Relaxed point defects in Lu2Mo3O12 (Pbcn)

Each is one defect in a periodic cell, named by the atoms that it adds and removes. Nearby atoms may have rearranged, and its site needn't be the most stable one. Unless it was free, the lattice is the bulk crystal's, which may come from another functional.

One Mo vacancy (Lu16Mo23O96, net moment 2 μB), relaxed in r2SCAN:
135
Lattice="0 9.877 9.9825 0 0 -19.965 -13.7534 -19.7541 -9.9825" pbc="T T T"
O -11.496 -16.241 -27.783
Mo -11.744 -15.945 -26.056
O -11.727 -14.224 -25.748
O -13.309 -16.612 -25.573
O -11.522 -13.475 -22.868
Mo -11.794 -13.793 -21.169
Mo -8.865 -8.833 -21.166
O -13.015 -18.61 -21.124
O -11.81 -15.544 -20.904
O -8.813 -10.563 -20.829
O -13.352 -13.113 -20.686
O -7.317 -8.123 -20.729
Lu -5.255 -7.42 -20.326
O -10.502 -13.068 -20.196
O -10.146 -8.078 -20.211
Lu -12.226 -17.231 -19.603
O -6.07 -6.298 -18.632
O -12.56 -9.149 -18.298
O -11.455 -16.096 -17.879
O -13.101 -18.341 -17.768
O -9.163 -11.312 -17.808
Mo -6.918 -5.23 -17.517
O -4.614 -1.377 -17.129
O -5.75 -4.184 -16.712
O -1.153 0.778 -16.632
O -12.945 -11.171 -16.284
O -7.78 -6.189 -16.32
Mo -11.697 -15.797 -16.154
Mo -8.855 -10.966 -16.105
O -11.632 -14.059 -15.856
O -8.673 -9.229 -15.874
O -7.347 -1.811 -15.672
O -13.273 -16.371 -15.632
Lu -5.278 -2.51 -15.366
Lu -1.606 2.443 -15.249
O -10.179 -11.549 -15.088
O -10.46 -6.843 -15.139
O -3.26 -3.315 -14.972
O -3.607 1.688 -14.816
Lu -12.15 -12.336 -14.626
Lu -8.43 -7.429 -14.644
O -6.292 -8.035 -14.411
O -4.903 -0.772 -14.081
O -2.023 4.204 -14.034
Mo -4.878 0.976 -13.826
O -5.997 -3.689 -13.67
O -0.904 1.257 -13.52
O -7.999 -5.736 -13.297
O -12.726 -10.714 -13.219
O -11.597 -13.44 -12.797
O -9.136 -8.499 -12.844
Mo -13.684 -19.524 -12.507
Mo -6.849 -4.676 -12.484
Mo -0.111 0.197 -12.36
O -4.591 1.331 -12.122
O -5.67 -5.664 -11.622
O -1.318 -0.828 -11.561
O -12.95 -18.417 -11.34
O -7.701 -3.639 -11.343
Mo -11.868 -13.708 -11.078
Mo -8.9 -8.802 -11.122
O -8.776 -10.54 -10.866
O -11.937 -15.438 -10.776
O -7.381 -8.038 -10.653
O -13.407 -12.958 -10.607
Lu -5.273 -7.418 -10.356
Lu -1.622 7.445 -10.35
O -10.55 -13 -10.156
O -10.244 -8.167 -10.161
O -3.282 3.206 -9.857
Lu -8.524 -2.501 -9.655
O -3.543 -1.815 -9.679
Lu -12.135 -17.308 -9.631
O -0.444 3.469 -9.473
O -6.421 -1.8 -9.282
O -4.944 0.652 -9.134
O -2.11 5.728 -9.067
Mo -2.022 3.977 -8.887
Mo -4.897 -1.072 -8.797
O -5.986 -6.209 -8.672
O -0.851 8.615 -8.659
O -8.028 -4.205 -8.343
O -9.138 -11.282 -7.895
Mo -6.83 -5.195 -7.508
O -0.631 1.369 -7.481
Mo -0.002 9.611 -7.483
O -2.227 3.556 -7.184
O -4.671 -1.301 -7.067
O -13.026 -11.751 -6.734
O -5.659 -4.138 -6.715
O -7.635 -6.208 -6.312
Mo -8.869 -10.944 -6.186
O -8.765 -9.199 -5.96
O -13.421 -10.837 -5.852
O -7.359 -1.881 -5.648
Lu -1.43 2.322 -5.522
Lu -5.258 -2.491 -5.304
O -10.202 -11.582 -5.232
O -10.443 -6.722 -5.226
O -3.432 1.585 -4.919
O -3.255 -3.172 -4.82
Lu -12.212 -12.316 -4.733
Lu -8.464 -7.444 -4.7
O -0.45 6.551 -4.403
O -6.427 -8.209 -4.309
O -1.94 4.096 -4.295
O -4.991 -0.685 -4.083
Mo -2 5.824 -4.013
Mo -4.797 1.06 -3.918
O -0.654 1.141 -3.862
O -6.028 -3.724 -3.685
O -8.041 -5.765 -3.338
O -12.454 -10.733 -3.138
O -9.144 -8.563 -2.922
Mo -6.899 -4.708 -2.513
O -2.349 6.124 -2.281
O -4.549 1.456 -2.213
O -1.166 -0.745 -1.716
O -5.735 -5.699 -1.636
O -7.782 -3.665 -1.401
Lu -1.788 7.179 -0.564
O -3.618 -1.69 0.125
O -3.265 3.065 0.24
Lu -8.508 -2.493 0.294
O -6.434 -1.853 0.669
O -0.457 3.101 0.782
O -5.069 0.667 0.853
O -1.956 5.554 0.855
Mo -4.925 -1.068 1.124
Mo -2.001 3.816 1.21
O -8.076 -4.233 1.569
O -2.29 3.555 2.928
O -0.446 6.589 5.77
Mo -2.024 5.952 6.184
O -2.349 6.307 7.881
